Relaxed structures: In0.4375Al0.1875Ga0.375As/In0.4375Ga0.5625As0.1875P0.8125 on In0.375Al0.625As(001)

Each layer is strained to the substrate's lattice, and an alloy is one quasirandom cell.

Bulk In0.4375Al0.1875Ga0.375As, strained in its (001) plane (3 Al, 16 As, 6 Ga and 7 In atoms), relaxed in r2SCAN+rVV10:
32
Lattice="8.235 0 0 0 8.235 0 0 0 11.719" pbc="T T T"
In 8.215 0.048 0.711
In 4.135 0.053 0.705
In 4.134 4.068 0.702
Ga 8.215 4.066 0.702
As 1.95 4.019 2.169
As 6.282 4.005 2.197
As 2.059 0.097 2.289
As 6.173 0.103 2.319
Al 2.021 2.095 3.705
Al 6.205 2.093 3.716
In 2.018 6.14 3.71
In 6.211 6.136 3.716
As 4.122 2.173 5.04
As 8.22 2.062 5.151
As 4.115 6.075 5.241
As 8.233 6.18 5.35
In 4.136 0.059 6.618
Ga 8.219 0.053 6.629
Ga 4.131 4.067 6.61
Ga 8.223 4.071 6.618
As 2.06 4.01 7.955
As 6.18 4.099 8.03
As 6.282 0.008 8.138
As 1.954 0.106 8.061
Al 2.027 2.093 9.463
Ga 6.213 2.089 9.466
In 2.028 6.141 9.472
Ga 6.218 6.137 9.477
As 4.117 2.06 10.759
As 0.003 2.164 10.877
As 4.219 6.179 10.895
As 8.144 6.073 11.011

Bulk In0.4375Ga0.5625As0.1875P0.8125, strained in its (001) plane (3 As, 9 Ga, 7 In and 13 P atoms), relaxed in r2SCAN+rVV10:
32
Lattice="8.235 0 0 0 8.235 0 0 0 11.0282" pbc="T T T"
In 4.146 4.175 0.733
In 8.204 4.185 0.728
Ga 4.188 8.184 0.694
In 8.162 8.185 0.691
As 2.161 8.128 2.064
P 2.056 4.227 2.182
P 6.065 8.215 2.157
P 6.175 4.122 2.266
Ga 6.136 2.021 3.5
In 2.087 2.062 3.532
Ga 2.094 6.171 3.518
Ga 6.144 6.198 3.476
P 8.218 6.272 4.709
P 8.115 1.952 4.838
P 4.14 6.17 4.814
P 4.231 2.063 4.942
Ga 4.184 8.184 6.143
Ga 8.164 8.179 6.124
Ga 4.189 4.169 6.162
In 8.171 4.161 6.156
As 2.055 8.151 7.438
P 6.176 8.126 7.474
As 2.168 4.205 7.555
P 6.067 4.224 7.585
In 6.141 2.029 8.901
Ga 6.146 6.206 8.889
In 2.097 2.02 8.985
Ga 2.096 6.22 8.954
P 8.209 6.176 10.151
P 4.155 6.283 10.267
P 8.212 2.076 10.354
P 4.146 1.959 10.469

A superlattice of the two layers (5 Al, 28 As, 20 Ga, 23 In and 20 P atoms), relaxed in r2SCAN:
96
Lattice="8.235 0 0 0 8.235 0 0 0 34.1272" pbc="T T T"
Ga 8.194 4.087 0.683
In 4.13 0.011 0.764
In 8.211 0.008 0.754
In 4.139 4.1 0.778
As 1.921 4.008 2.174
As 6.3 4.039 2.23
As 2.05 0.097 2.322
As 6.174 0.075 2.358
Al 2.014 2.097 3.719
Al 6.21 2.095 3.711
In 2.008 6.127 3.715
In 6.218 6.134 3.772
As 4.126 2.176 5.035
As 8.217 2.062 5.156
As 4.101 6.073 5.252
As 0.012 6.18 5.375
In 4.136 0.063 6.615
Ga 8.224 0.056 6.634
Ga 4.132 4.064 6.608
Ga 8.227 4.067 6.621
As 2.062 4.005 7.946
As 6.183 4.098 8.018
As 6.287 0.005 8.133
As 1.956 0.106 8.06
Al 2.028 2.095 9.447
Ga 6.223 2.092 9.449
In 2.029 6.135 9.458
Ga 6.227 6.129 9.465
As 4.12 2.062 10.716
As 0.011 2.179 10.862
As 4.224 6.176 10.864
As 8.15 6.056 11.006
In 4.144 0.059 12.37
In 8.223 0.051 12.382
In 4.132 4.062 12.372
Ga 8.225 4.059 12.441
As 2.07 0.1 13.938
As 1.994 4.018 13.888
As 6.246 3.983 13.894
As 6.178 0.124 13.97
In 6.178 6.152 15.339
Al 2.068 2.061 15.388
Al 6.178 2.071 15.418
In 2.069 6.171 15.389
As 0.009 2.083 16.748
As 4.12 2.004 16.804
As 4.15 6.238 16.947
As 8.215 6.162 16.907
Ga 4.181 0.025 18.308
In 8.171 0.045 18.37
In 4.133 4.086 18.418
In 8.216 4.084 18.432
As 2.176 8.181 19.72
P 6.051 0.039 19.795
P 6.169 4.084 19.935
P 2.061 4.189 19.875
Ga 2.097 6.183 21.139
Ga 6.136 6.211 21.088
Ga 6.126 2.024 21.189
In 2.092 2.058 21.248
P 8.213 6.283 22.328
P 4.14 6.177 22.442
P 8.106 1.955 22.512
P 4.234 2.066 22.629
Ga 4.188 4.182 23.809
In 8.168 4.179 23.8
Ga 4.182 8.18 23.789
Ga 8.157 8.175 23.764
As 2.052 8.147 25.068
P 6.172 8.124 25.107
As 2.168 4.21 25.197
P 6.063 4.231 25.228
In 6.131 2.024 26.533
Ga 6.138 6.215 26.516
In 2.099 2.013 26.618
Ga 2.097 6.228 26.583
P 8.204 6.183 27.749
P 4.154 6.302 27.893
P 8.207 2.07 27.973
P 4.144 1.941 28.115
In 8.195 4.199 29.34
In 8.159 8.171 29.323
In 4.146 4.187 29.353
Ga 4.189 8.171 29.395
As 2.123 8.098 30.735
P 2.05 4.25 30.766
P 6.106 8.198 30.838
P 6.173 4.147 30.871
In 2.05 2.095 32.093
Ga 6.168 2.062 32.092
Ga 2.051 6.125 32.184
Ga 6.168 6.166 32.166
P 4.216 2.062 33.417
P 4.114 6.164 33.436
P 8.123 2.129 33.453
P 8.222 6.09 33.474
